Relaxed point defects in CeHf3O8 (P1)

Each is one defect in a periodic cell, named by the atoms that it adds and removes. Nearby atoms may have rearranged, and its site needn't be the most stable one. Unless it was free, the lattice is the bulk crystal's, which may come from another functional.

Sn in place of one Hf atom (Ce8Hf23O64Sn, charge +1, atomic moments summing to 1 μB), loosely relaxed in r2SCAN:
96
Lattice="0.0699 0.2629 -10.6179 0.3277 -10.2151 -5.3058 -10.2731 0.1234 -5.3063" pbc="T T T"
Sn -9.573 -7.404 -18.854
Hf -7.323 -9.886 -18.489
O -8.714 -8.59 -17.492
O -8.839 -6.061 -17.315
O -6.485 -9.008 -16.728
Hf -7.5 -7.3 -16.15
Ce -4.954 -4.768 -15.932
Ce -10.027 -4.696 -15.867
O -5.847 -6.721 -15.147
O -8.439 -8.567 -14.747
O -3.242 -8.548 -14.704
O -8.537 -3.388 -14.709
O -8.513 -6.043 -14.575
O -3.441 -6.003 -14.613
O -8.663 -0.889 -14.576
O -0.535 -9.168 -14.05
O -5.737 -9.145 -13.982
O -5.881 -3.974 -13.98
Hf -4.689 -7.351 -13.504
Hf -9.882 -7.343 -13.523
O -1.114 -6.507 -13.477
Hf -10.018 -2.16 -13.482
Hf -4.861 -2.168 -13.502
Hf -2.487 -4.631 -13.317
Hf -7.442 -9.906 -13.222
Hf -2.267 -9.867 -13.2
Hf -7.57 -4.73 -13.191
O -6.23 -6.436 -12.451
O -6.431 -1.29 -12.446
O -8.861 -8.638 -12.223
O -8.977 -3.462 -12.187
O -3.846 -3.465 -12.196
O -3.725 -8.662 -12.138
O -3.399 -6.161 -12.016
O -8.765 -6.134 -12.023
O -8.909 -0.993 -11.982
O -3.752 -0.978 -11.99
O -1.331 -8.944 -11.554
O -6.577 -9.137 -11.468
O -1.541 -4.019 -11.516
O -6.7 -3.968 -11.432
Hf -7.508 -7.41 -10.919
Hf -2.515 -2.292 -10.862
Hf -7.671 -2.264 -10.843
Hf -2.486 -7.504 -10.696
Ce -10.072 -4.842 -10.652
Ce -4.92 -4.938 -10.633
Ce -5.074 0.24 -10.592
O -5.862 -6.881 -9.856
O -0.756 -6.775 -9.925
O -0.832 -1.748 -9.871
O -6.01 -1.673 -9.827
O -8.376 -8.732 -9.474
O -3.341 -8.746 -9.391
O -8.589 -3.529 -9.42
O -3.416 -3.543 -9.423
O -8.561 -6.206 -9.311
O -8.694 -1.008 -9.275
O -3.511 -1.005 -9.267
O -3.426 -6.204 -9.211
O -5.767 -9.32 -8.671
O -0.688 -9.217 -8.721
O -5.934 -4.125 -8.665
O -0.768 -4.113 -8.635
Hf -4.831 -7.489 -8.179
Hf -10.053 -2.3 -8.209
Hf -4.889 -2.311 -8.2
Hf -2.317 -10.063 -7.866
Hf -7.638 -4.869 -7.905
Hf -2.493 -4.845 -7.882
O -6.403 -6.601 -7.166
O -1.31 -1.336 -7.151
O -6.456 -1.417 -7.135
O -1.172 -6.612 -7.043
O -3.755 -8.781 -6.864
O -9.039 -3.596 -6.885
O -3.887 -3.591 -6.872
O -3.716 -6.263 -6.705
O -8.937 -1.095 -6.712
O -3.782 -1.074 -6.702
O -1.444 -9.215 -6.14
O -6.795 -4.114 -6.13
O -1.596 -4.043 -6.15
Hf -2.537 -7.569 -5.615
Hf -7.721 -2.376 -5.562
Hf -2.564 -2.352 -5.561
Ce -5.167 0.093 -5.343
Ce 0.015 0.13 -5.334
O -6.074 -1.81 -4.516
O -0.921 -1.742 -4.53
O -0.969 -6.828 -4.362
O -3.495 -3.631 -4.133
O -3.588 -1.135 -3.96
O -0.844 -4.145 -3.427
O -1.341 -1.502 -1.84
Ce -0.019 -0.044 -0.057

Sn in place of one Hf atom (Ce8Hf23O64Sn), loosely relaxed in r2SCAN:
96
Lattice="0.0699 0.2629 -10.6179 0.3277 -10.2151 -5.3058 -10.2731 0.1234 -5.3063" pbc="T T T"
Hf -9.847 -7.227 -18.825
Hf -7.403 -9.789 -18.532
O -8.816 -8.528 -17.52
O -8.729 -6.025 -17.297
O -6.509 -9.019 -16.77
Sn -7.485 -7.316 -16.178
Ce -4.751 -9.954 -15.938
O -5.836 -6.697 -15.162
O -8.417 -8.553 -14.751
O -3.263 -8.568 -14.752
O -8.566 -3.394 -14.756
O -8.533 -6.038 -14.553
O -3.369 -6.046 -14.587
O -8.663 -0.877 -14.592
O -0.595 -9.15 -14.001
O -5.748 -9.145 -14.004
O -5.898 -3.975 -13.997
Hf -9.881 -7.344 -13.506
Hf -4.73 -7.349 -13.512
Hf -10.022 -2.181 -13.518
Hf -4.869 -2.175 -13.52
Hf -7.435 -9.912 -13.211
Hf -2.287 -9.912 -13.211
Hf -7.587 -4.741 -13.205
Hf -2.432 -4.736 -13.211
O -6.308 -6.451 -12.475
O -1.146 -6.447 -12.485
O -6.454 -1.286 -12.489
O -8.845 -8.647 -12.203
O -3.693 -8.64 -12.201
O -8.991 -3.471 -12.2
O -3.839 -3.469 -12.204
O -8.785 -6.14 -11.989
O -3.627 -6.134 -12.01
O -8.932 -0.966 -12.017
O -3.772 -0.963 -12.012
O -6.555 -9.124 -11.457
O -1.404 -9.122 -11.457
O -1.549 -3.955 -11.455
O -6.705 -3.956 -11.445
Hf -7.539 -7.422 -10.867
Hf -2.384 -7.414 -10.872
Hf -7.684 -2.246 -10.877
Hf -2.53 -2.25 -10.876
Ce -4.796 -10.08 -10.631
Ce 0.355 -10.079 -10.636
Ce -4.943 -4.907 -10.629
Ce 0.214 -4.906 -10.623
O -5.871 -6.841 -9.856
O -0.721 -6.837 -9.856
O -6.013 -1.671 -9.863
O -0.861 -1.667 -9.864
O -8.454 -8.707 -9.447
O -3.296 -8.7 -9.446
O -8.6 -3.524 -9.442
O -3.447 -3.527 -9.446
O -8.558 -6.183 -9.263
O -3.397 -6.178 -9.277
O -8.696 -1 -9.283
O -3.541 -1.005 -9.28
O -5.783 -9.283 -8.695
O -0.623 -9.283 -8.693
O -5.928 -4.111 -8.685
O -0.777 -4.104 -8.691
Hf -4.752 -7.482 -8.209
Hf -10.055 -2.308 -8.211
Hf -4.903 -2.306 -8.209
Hf -2.318 -10.042 -7.903
Hf -7.616 -4.876 -7.897
Hf -2.468 -4.868 -7.902
O -6.333 -6.577 -7.177
O -1.194 -6.576 -7.171
O -6.488 -1.407 -7.181
O -1.333 -1.404 -7.174
O -3.725 -8.773 -6.892
O -9.03 -3.611 -6.894
O -3.874 -3.599 -6.892
O -3.666 -6.261 -6.699
O -8.963 -1.1 -6.707
O -3.81 -1.091 -6.702
O -1.436 -9.251 -6.149
O -6.737 -4.076 -6.15
O -1.585 -4.081 -6.147
Hf -2.423 -7.546 -5.567
Hf -7.721 -2.377 -5.566
Hf -2.569 -2.377 -5.568
Ce 0.323 -10.209 -5.33
Ce -4.984 -5.031 -5.324
Ce 0.179 -5.029 -5.321
O -0.755 -6.968 -4.551
O -6.05 -1.8 -4.555
O -0.896 -1.798 -4.556
O -3.481 -3.661 -4.138
O -3.575 -1.137 -3.971
O -0.813 -4.235 -3.383
O -1.367 -1.536 -1.869

Sn in place of one Hf atom (Ce8Hf23O64Sn, charge -1, atomic moments summing to 1 μB), loosely relaxed in r2SCAN:
96
Lattice="0.0699 0.2629 -10.6179 0.3277 -10.2151 -5.3058 -10.2731 0.1234 -5.3063" pbc="T T T"
Hf -9.835 -7.219 -18.839
Sn -7.357 -9.857 -18.471
O -8.792 -8.51 -17.543
O -8.754 -6.007 -17.326
O -6.525 -9.009 -16.75
Hf -7.504 -7.286 -16.2
Ce -4.74 -9.947 -15.933
Ce -10.054 -4.769 -15.939
O -5.823 -6.735 -15.19
O -8.416 -8.558 -14.762
O -3.257 -8.56 -14.751
O -8.557 -3.371 -14.747
O -8.504 -6.038 -14.594
O -3.358 -6.042 -14.59
O -8.629 -0.84 -14.566
O -5.745 -9.155 -13.989
O -0.599 -9.148 -13.997
O -5.885 -3.986 -13.982
Hf -9.873 -7.344 -13.53
Hf -4.724 -7.343 -13.522
Hf -10.022 -2.183 -13.512
Hf -4.842 -2.181 -13.527
Hf -7.441 -9.907 -13.213
Hf -2.283 -9.9 -13.21
Hf -7.583 -4.74 -13.208
Hf -2.421 -4.741 -13.212
O -6.308 -6.451 -12.507
O -1.16 -6.456 -12.498
O -6.43 -1.314 -12.476
O -8.852 -8.642 -12.226
O -3.696 -8.636 -12.206
O -8.995 -3.474 -12.199
O -3.827 -3.465 -12.202
O -8.787 -6.14 -12.019
O -3.629 -6.134 -12.015
O -8.92 -0.988 -12.005
O -3.759 -0.962 -12.019
O -6.575 -9.126 -11.457
O -1.418 -9.128 -11.452
O -1.556 -3.954 -11.452
O -6.721 -3.974 -11.44
Hf -7.546 -7.418 -10.879
Hf -2.384 -7.416 -10.881
Hf -7.68 -2.268 -10.854
Hf -2.514 -2.241 -10.878
Ce -4.809 -10.086 -10.644
Ce 0.357 -10.065 -10.625
Ce -4.94 -4.905 -10.628
O -5.871 -6.85 -9.869
O -0.711 -6.845 -9.875
O -6.001 -1.69 -9.862
O -0.822 -1.682 -9.879
O -8.514 -8.655 -9.51
O -3.312 -8.695 -9.446
O -8.592 -3.522 -9.433
O -3.433 -3.519 -9.441
O -8.547 -6.162 -9.278
O -3.392 -6.178 -9.281
O -8.685 -1.005 -9.273
O -3.519 -1.004 -9.281
O -5.792 -9.295 -8.701
O -0.635 -9.272 -8.684
O -5.925 -4.11 -8.671
O -0.771 -4.109 -8.68
Hf -4.761 -7.475 -8.211
Hf -10.052 -2.303 -8.207
Hf -4.889 -2.308 -8.208
Hf -2.323 -10.033 -7.908
Hf -7.623 -4.867 -7.901
Hf -2.468 -4.867 -7.904
O -6.35 -6.59 -7.188
O -1.193 -6.585 -7.188
O -6.48 -1.411 -7.177
O -1.33 -1.412 -7.188
O -3.728 -8.765 -6.901
O -9.024 -3.591 -6.893
O -3.871 -3.596 -6.892
O -3.667 -6.264 -6.71
O -8.959 -1.09 -6.694
O -3.802 -1.093 -6.71
O -1.452 -9.257 -6.145
O -6.757 -4.092 -6.137
O -1.596 -4.088 -6.146
Hf -2.422 -7.545 -5.573
Hf -7.712 -2.376 -5.565
Hf -2.558 -2.375 -5.569
Ce 0.324 -10.185 -5.327
Ce -4.979 -5.033 -5.321
Ce 0.177 -5.027 -5.322
O -0.753 -6.972 -4.565
O -6.03 -1.831 -4.561
O -0.881 -1.813 -4.566
O -3.468 -3.652 -4.131
O -3.56 -1.133 -3.979
O -0.803 -4.236 -3.369
O -1.361 -1.538 -1.874

La in place of one Ce atom (Ce7Hf24LaO64, charge +1), loosely relaxed in r2SCAN:
96
Lattice="0.0699 0.2629 -10.6179 0.3277 -10.2151 -5.3058 -10.2731 0.1234 -5.3063" pbc="T T T"
Hf -9.821 -7.223 -18.787
Hf -7.393 -9.764 -18.503
O -8.813 -8.503 -17.441
O -8.737 -6.011 -17.303
O -6.511 -9.006 -16.729
Hf -7.512 -7.289 -16.153
Ce -4.732 -9.927 -15.943
O -5.784 -6.721 -15.196
O -3.166 -8.572 -14.815
O -8.565 -3.406 -14.76
O -8.456 -8.58 -14.739
O -8.491 -6.051 -14.596
O -3.32 -6.011 -14.611
O -8.604 -0.885 -14.587
O -5.727 -9.131 -13.981
O -5.896 -4.016 -13.995
O -0.568 -9.139 -13.859
Hf -9.891 -7.325 -13.505
Hf -4.736 -7.319 -13.507
Hf -10.02 -2.18 -13.535
Hf -4.92 -2.188 -13.537
Hf -7.442 -9.889 -13.223
Hf -2.262 -9.905 -13.184
Hf -7.616 -4.721 -13.221
Hf -2.423 -4.668 -13.183
O -6.299 -6.476 -12.477
O -1.143 -6.405 -12.481
O -6.561 -1.34 -12.539
O -8.791 -8.57 -12.215
O -3.67 -8.609 -12.238
O -8.996 -3.458 -12.195
O -3.851 -3.444 -12.167
O -3.994 -0.978 -12.123
O -8.779 -6.101 -12.023
O -3.625 -6.094 -12.03
O -8.975 -0.931 -12.024
O -6.71 -3.968 -11.458
O -1.516 -3.827 -11.519
O -1.453 -9.161 -11.355
O -6.6 -9.146 -11.42
O -1.949 -0.021 -11.446
Hf -7.526 -7.384 -10.865
Hf -2.39 -7.388 -10.887
Hf -7.655 -2.211 -10.947
Hf -2.583 -2.171 -10.808
Ce 0.351 -10.066 -10.623
La -9.826 -10.004 -10.575
Ce -4.939 -4.871 -10.636
Ce 0.184 -4.885 -10.646
O -0.709 -6.848 -9.87
O -5.979 -1.669 -9.899
O -5.848 -6.835 -9.849
O -0.846 -1.787 -9.846
O -3.36 -8.667 -9.49
O -8.578 -3.499 -9.456
O -3.419 -3.509 -9.425
O -8.633 -0.988 -9.362
O -8.322 -8.622 -9.316
O -3.375 -6.164 -9.284
O -8.57 -6.141 -9.294
O -3.56 -0.986 -9.256
O -0.743 -4.182 -8.658
O -5.911 -4.112 -8.684
O -5.69 -9.323 -8.607
O -0.707 -9.218 -8.504
Hf -9.844 -2.39 -8.322
Hf -4.753 -7.463 -8.216
Hf -4.919 -2.29 -8.2
Hf -2.478 -10.001 -8.069
Hf -7.579 -4.928 -7.889
Hf -2.486 -4.83 -7.908
O -6.353 -6.595 -7.184
O -6.473 -1.377 -7.19
O -1.206 -6.614 -7.113
O -1.335 -1.433 -7.114
O -3.515 -8.683 -6.86
O -8.997 -3.654 -6.904
O -3.872 -3.559 -6.872
O -8.958 -1.15 -6.811
O -3.704 -6.193 -6.71
O -3.815 -1.075 -6.705
O -6.728 -4.072 -6.152
O -1.6 -4.092 -6.121
Hf -7.734 -2.378 -5.579
Hf -2.558 -2.354 -5.568
Hf -2.502 -7.391 -5.491
Ce 0.165 -5.067 -5.354
Ce -5.165 0.124 -5.377
Ce -4.994 -4.979 -5.313
O -0.697 -7.154 -4.622
O -6.048 -1.83 -4.596
O -0.938 -1.745 -4.402
O -3.471 -3.637 -4.096
O -3.622 -1.132 -4.046
O -0.776 -4.252 -3.428
O -1.549 -1.343 -1.822

Ti in place of one Hf atom (Ce8Hf23O64Ti, charge +4), loosely relaxed in r2SCAN:
96
Lattice="0.0699 0.2629 -10.6179 0.3277 -10.2151 -5.3058 -10.2731 0.1234 -5.3063" pbc="T T T"
Hf -9.906 -7.222 -18.872
O -8.734 -8.54 -17.648
O -8.721 -6.053 -17.343
O -6.5 -8.952 -16.86
Ti -7.342 -7.311 -16.866
O -6.311 -6.751 -15.217
O -3.272 -8.592 -14.778
O -7.594 -7.338 -14.777
O -8.588 -3.552 -14.699
O -3.618 -6.085 -14.56
O -8.688 -0.977 -14.589
O -8.498 -6.272 -14.433
O -5.788 -9.114 -14.073
O -0.631 -9.108 -14.149
O -5.93 -3.984 -13.982
Hf -10.057 -2.246 -13.508
Hf -4.856 -2.201 -13.466
Hf -4.727 -7.438 -13.399
Hf -2.273 -9.916 -13.251
Hf -7.687 0.307 -13.291
Hf -2.434 -4.776 -13.195
Hf -7.576 -4.722 -13.08
O -8.688 -8.717 -12.464
O -6.313 -6.418 -12.506
O -1.096 -6.39 -12.376
O -6.402 -1.261 -12.397
O -3.671 -8.685 -12.198
O -3.841 -3.52 -12.187
O -9.008 -3.486 -12.138
O -3.603 -6.188 -11.973
O -8.889 -0.993 -12.03
O -3.723 -0.989 -11.992
O -8.884 -6.198 -11.945
O -1.31 -9.01 -11.594
O -6.438 -9.111 -11.492
O -1.543 -3.943 -11.47
O -6.691 -3.913 -11.419
Hf -7.529 -7.468 -10.932
Hf -2.341 -7.422 -10.845
Hf -2.532 -2.283 -10.834
Hf -7.693 -2.225 -10.835
Ce 0.158 -4.986 -10.65
Ce -4.942 -4.957 -10.608
Ce -5.078 0.216 -10.65
O -5.852 -6.883 -9.894
O -0.905 -1.632 -9.817
O -0.732 -6.846 -9.686
O -6.12 -1.559 -9.715
O -8.481 -8.75 -9.595
O -3.246 -8.729 -9.45
O -3.477 -3.527 -9.417
O -8.614 -3.445 -9.381
O -8.612 -6.182 -9.271
O -3.381 -6.19 -9.255
O -3.572 -1.017 -9.289
O -8.741 -0.838 -9.293
O -0.594 -9.349 -8.862
O -5.756 -9.325 -8.72
O -5.962 -4.09 -8.702
O -0.831 -4.1 -8.737
Hf -4.651 -7.554 -8.285
Hf -10.068 -2.279 -8.183
Hf -4.877 -2.337 -8.21
Hf -7.696 -4.806 -7.963
Hf -2.268 -10.088 -7.922
Hf 0.033 -7.623 -7.889
Hf -2.505 -4.834 -7.877
Hf -7.565 0.064 -7.808
O -6.325 -6.624 -7.339
O -1.257 -1.298 -7.131
O -1.297 -6.386 -7.026
O -6.414 -1.467 -7.043
O -3.639 -8.828 -6.885
O -9.09 -3.647 -6.854
O -3.918 -3.614 -6.838
O -3.778 -6.293 -6.668
O -8.903 -1.184 -6.66
O -3.754 -1.107 -6.71
O -1.128 -8.851 -6.447
O -1.549 -3.951 -6.215
O -6.784 -4.172 -6.149
Hf -2.504 -7.513 -5.541
Hf -7.745 -2.489 -5.475
Hf -2.583 -2.379 -5.525
Ce -0.044 0.04 -5.468
Ce -10.263 0.071 -5.374
Ce 0.118 -5.002 -5.294
Ce -4.999 -4.94 -5.29
Ce -5.099 0.06 -5.304
O -6.089 -1.836 -4.465
O -0.926 -1.775 -4.518
O -0.957 -6.805 -4.407
O -3.493 -3.681 -4.129
O -3.581 -1.159 -3.938
O -0.86 -4.165 -3.37
O -1.308 -1.404 -1.794

Ti in place of one Hf atom (Ce8Hf23O64Ti, charge +1, atomic moments summing to 0.9 μB), loosely relaxed in r2SCAN:
96
Lattice="0.0699 0.2629 -10.6179 0.3277 -10.2151 -5.3058 -10.2731 0.1234 -5.3063" pbc="T T T"
Hf -9.824 -7.247 -18.801
Hf -7.414 -9.76 -18.509
O -8.859 -8.566 -17.483
O -8.553 -6.105 -17.22
O -6.518 -8.785 -16.823
Ti -7.595 -7.427 -16.03
Ce -10.053 -4.833 -15.921
O -6.011 -6.714 -15.268
O -8.411 -8.554 -14.786
O -3.289 -8.583 -14.794
O -8.569 -3.403 -14.743
O -3.44 -6.063 -14.598
O -8.68 -0.866 -14.563
O -8.594 -6.051 -14.499
O -5.775 -9.147 -14.057
O -0.609 -9.132 -14.018
O -5.92 -3.96 -14.012
Hf -9.905 -7.356 -13.476
Hf -4.754 -7.371 -13.543
Hf -10.026 -2.187 -13.506
Hf -4.874 -2.177 -13.517
Hf -7.409 -9.962 -13.183
Hf -2.29 -9.912 -13.226
Hf -7.593 -4.754 -13.206
Hf -2.434 -4.746 -13.225
O -6.294 -6.439 -12.527
O -1.077 -6.428 -12.452
O -6.424 -1.19 -12.432
O -8.824 -8.67 -12.218
O -3.713 -8.643 -12.243
O -8.992 -3.486 -12.185
O -3.834 -3.485 -12.217
O -3.6 -6.153 -12.037
O -8.908 -0.978 -11.997
O -3.764 -0.979 -11.998
O -8.767 -6.154 -11.946
O -6.534 -9.114 -11.47
O -1.424 -9.125 -11.478
O -1.551 -3.97 -11.459
O -6.677 -3.934 -11.457
Hf -7.53 -7.44 -10.86
Hf -2.372 -7.423 -10.89
Hf -7.696 -2.256 -10.858
Hf -2.523 -2.269 -10.865
Ce -4.92 -4.936 -10.692
Ce -5.109 0.256 -10.676
Ce -4.796 -10.085 -10.629
O -5.829 -6.862 -9.917
O -0.734 -6.86 -9.84
O -6.033 -1.677 -9.829
O -0.876 -1.656 -9.845
O -3.285 -8.704 -9.467
O -3.473 -3.535 -9.45
O -8.448 -8.699 -9.437
O -8.592 -3.523 -9.421
O -3.377 -6.176 -9.298
O -8.712 -1 -9.268
O -3.557 -1.003 -9.281
O -8.569 -6.183 -9.222
O -5.792 -9.253 -8.699
O -0.619 -9.296 -8.705
O -5.981 -4.067 -8.72
O -0.784 -4.101 -8.704
Hf -4.674 -7.506 -8.26
Hf -10.067 -2.315 -8.194
Hf -4.873 -2.27 -8.193
Hf -2.294 -10.07 -7.899
Hf -2.459 -4.87 -7.902
Hf -7.679 -4.848 -7.875
O -6.135 -6.241 -7.383
O -1.166 -6.558 -7.155
O -6.466 -1.367 -7.159
O -1.319 -1.392 -7.163
O -3.711 -8.799 -6.909
O -9.08 -3.642 -6.857
O -3.891 -3.616 -6.907
O -3.635 -6.284 -6.699
O -8.957 -1.125 -6.685
O -3.798 -1.099 -6.697
O -1.406 -9.228 -6.17
O -1.587 -4.071 -6.158
O -6.721 -4.001 -6.174
Hf -2.419 -7.555 -5.557
Hf -2.572 -2.389 -5.553
Hf -7.738 -2.378 -5.521
Ce -0.007 0.107 -5.352
Ce -5.013 -5.04 -5.345
Ce 0.162 -5.049 -5.313
O -0.783 -6.95 -4.512
O -6.081 -1.766 -4.514
O -0.914 -1.805 -4.535
O -3.495 -3.663 -4.143
O -3.589 -1.143 -3.961
O -0.823 -4.227 -3.392
O -1.363 -1.532 -1.852
Ce -0.011 -0.006 -0.016

Ti in place of one Hf atom (Ce8Hf23O64Ti, charge +3, atomic moments summing to 0.9 μB), loosely relaxed in r2SCAN:
96
Lattice="0.0699 0.2629 -10.6179 0.3277 -10.2151 -5.3058 -10.2731 0.1234 -5.3063" pbc="T T T"
Ti -9.493 -7.463 -18.89
O -8.729 -8.561 -17.57
O -8.854 -6.091 -17.354
O -6.503 -9.015 -16.725
Hf -7.507 -7.298 -16.176
Ce -4.968 -4.784 -15.952
Ce -10.013 -4.725 -15.872
O -5.85 -6.715 -15.148
O -8.466 -8.576 -14.781
O -3.229 -8.56 -14.698
O -8.549 -3.388 -14.718
O -8.512 -6.048 -14.592
O -3.408 -6.024 -14.623
O -8.677 -0.875 -14.567
O -5.742 -9.138 -13.979
O -0.5 -9.056 -14.002
O -5.871 -3.976 -13.994
O -0.897 -6.35 -13.574
Hf -9.883 -7.363 -13.538
Hf -4.694 -7.366 -13.505
Hf -10.02 -2.163 -13.484
Hf -4.87 -2.163 -13.5
Hf -2.574 -4.65 -13.282
Hf -7.433 -9.909 -13.209
Hf -2.256 -9.866 -13.193
Hf -7.555 -4.736 -13.209
Hf -7.637 0.312 -13.171
O -6.226 -6.432 -12.443
O -6.439 -1.297 -12.437
O -8.854 -8.64 -12.226
O -8.98 -3.483 -12.184
O -3.875 -3.476 -12.173
O -3.717 -8.666 -12.136
O -3.397 -6.169 -12.018
O -8.756 -6.138 -12.042
O -8.916 -0.998 -11.965
O -3.756 -0.986 -11.984
O -1.336 -8.972 -11.521
O -1.522 -4.016 -11.546
O -6.581 -9.139 -11.448
O -6.695 -3.977 -11.431
Hf -7.503 -7.404 -10.918
Hf -2.516 -2.284 -10.853
Hf -7.671 -2.271 -10.829
Hf -2.488 -7.516 -10.685
Ce -10.038 -4.889 -10.707
Ce -4.937 -4.938 -10.611
Ce -5.084 0.233 -10.585
O -0.762 -6.771 -9.918
O -5.858 -6.865 -9.85
O -6.018 -1.675 -9.816
O -0.857 -1.696 -9.844
O -8.431 -8.694 -9.47
O -3.35 -8.747 -9.377
O -8.637 -3.56 -9.438
O -3.429 -3.556 -9.431
O -8.546 -6.235 -9.32
O -8.692 -1.011 -9.263
O -3.519 -1.01 -9.261
O -3.433 -6.202 -9.217
O -5.787 -9.305 -8.677
O -0.687 -9.242 -8.731
O -5.944 -4.134 -8.677
O -0.778 -4.102 -8.658
Hf -4.825 -7.5 -8.172
Hf -10.017 -2.252 -8.174
Hf -4.893 -2.315 -8.193
Hf -2.32 -10.076 -7.86
Hf -7.652 -4.914 -7.909
Hf -2.49 -4.857 -7.887
O -6.399 -6.599 -7.16
O -6.46 -1.415 -7.128
O -1.295 -1.317 -7.133
O -1.159 -6.608 -7.039
O -9.06 -3.619 -6.906
O -3.865 -3.6 -6.866
O -3.745 -8.785 -6.845
O -3.707 -6.267 -6.707
O -8.944 -1.091 -6.687
O -3.777 -1.078 -6.703
O -1.424 -9.218 -6.13
O -6.804 -4.119 -6.138
O -1.549 -4.046 -6.142
Hf -2.534 -7.573 -5.609
Hf -7.714 -2.378 -5.558
Hf -2.577 -2.354 -5.563
Ce -5.166 0.089 -5.343
Ce 0.011 0.124 -5.338
O -6.084 -1.803 -4.504
O -0.908 -1.797 -4.517
O -0.867 -6.89 -4.371
O -3.483 -3.642 -4.119
O -3.58 -1.145 -3.961
O -0.904 -4.115 -3.459
O -1.343 -1.508 -1.834
Ce -0.017 -0.023 -0.026

Ti in place of one Hf atom (Ce8Hf23O64Ti, charge +2), loosely relaxed in r2SCAN:
96
Lattice="0.0699 0.2629 -10.6179 0.3277 -10.2151 -5.3058 -10.2731 0.1234 -5.3063" pbc="T T T"
Hf -9.829 -7.231 -18.834
Hf -7.406 -9.827 -18.552
O -8.793 -8.564 -17.567
O -8.685 -6.067 -17.324
O -6.562 -8.94 -16.765
Ti -7.266 -7.257 -16.487
Ce -4.916 -4.768 -15.913
O -5.912 -6.734 -15.259
O -3.255 -8.598 -14.802
O -8.482 -7.566 -14.788
O -8.578 -3.525 -14.715
O -8.542 -6.092 -14.594
O -3.426 -6.058 -14.571
O -8.672 -0.944 -14.571
O -0.62 -9.126 -14.099
O -5.798 -9.141 -14.031
O -5.912 -3.989 -13.973
Hf -4.763 -7.369 -13.524
Hf -10.04 -2.232 -13.512
Hf -4.867 -2.192 -13.485
Hf -2.297 -9.896 -13.246
Hf -2.436 -4.735 -13.205
Hf -7.571 -4.773 -13.131
O -6.316 -6.455 -12.497
O -1.099 -6.412 -12.409
O -6.407 -1.25 -12.409
O -8.737 -8.774 -12.33
O -3.718 -8.652 -12.235
O -9 -3.513 -12.17
O -3.846 -3.481 -12.183
O -8.832 -6.229 -11.989
O -3.626 -6.143 -12.009
O -8.894 -1.006 -12.02
O -3.728 -0.962 -11.993
O -1.392 -9.059 -11.539
O -1.54 -3.924 -11.477
O -6.488 -9.162 -11.411
O -6.709 -3.948 -11.435
Hf -7.528 -7.466 -10.899
Hf -2.383 -7.404 -10.879
Hf -7.685 -2.245 -10.85
Hf -2.53 -2.267 -10.845
Ce 0.158 -5.007 -10.671
Ce -4.945 -4.941 -10.615
Ce -5.095 0.239 -10.646
O -5.863 -6.882 -9.87
O -6.077 -1.612 -9.771
O -0.888 -1.633 -9.832
O -0.812 -6.823 -9.722
O -8.462 -8.736 -9.502
O -3.268 -8.708 -9.44
O -8.603 -3.456 -9.398
O -3.47 -3.522 -9.437
O -8.557 -6.184 -9.283
O -3.421 -6.174 -9.268
O -3.566 -1.011 -9.285
O -8.724 -0.842 -9.275
O -0.599 -9.362 -8.858
O -5.76 -9.312 -8.657
O -5.943 -4.112 -8.692
O -0.822 -4.077 -8.737
Hf -4.698 -7.524 -8.241
Hf -10.051 -2.295 -8.196
Hf -4.868 -2.341 -8.209
Hf 0.125 -7.635 -7.988
Hf -2.28 -10.069 -7.914
Hf -7.66 -4.854 -7.92
Hf -2.474 -4.851 -7.89
Hf -7.592 0.081 -7.776
O -6.34 -6.628 -7.238
O -1.238 -6.413 -7.083
O -6.432 -1.471 -7.086
O -1.27 -1.326 -7.14
O -3.653 -8.812 -6.875
O -9.063 -3.663 -6.871
O -3.881 -3.612 -6.863
O -3.71 -6.288 -6.692
O -3.772 -1.102 -6.706
O -8.92 -1.205 -6.645
O -1.149 -8.906 -6.444
O -1.55 -4 -6.185
O -6.751 -4.146 -6.143
Hf -2.448 -7.517 -5.555
Hf -7.733 -2.487 -5.475
Hf -2.569 -2.385 -5.54
Ce -0.028 0.077 -5.471
Ce -10.264 0.083 -5.359
Ce 0.155 -5.03 -5.311
Ce -5.082 0.093 -5.29
O -0.82 -6.891 -4.479
O -6.067 -1.824 -4.495
O -0.9 -1.791 -4.536
O -3.481 -3.665 -4.12
O -3.57 -1.147 -3.947
O -0.829 -4.197 -3.385
O -1.318 -1.424 -1.817
